Relaxed crystal structures

MnFeO3 (Cc), relaxed in r2SCAN:
{"group": "Cc", "cell": {"a": 8.768, "b": 4.992, "c": 5.578, "beta": 124.97}, "sites": [["Mn", "4a", 0.651, 0.2517, 0.953], ["Fe", "4a", 0.8562, 0.256, 0.5712], ["O", "4a", 0.7468, 0.5419, 0.2329], ["O", "4a", 0.5973, 0.0826, 0.269], ["O", "4a", 0.9036, 0.1011, 0.2475]]}
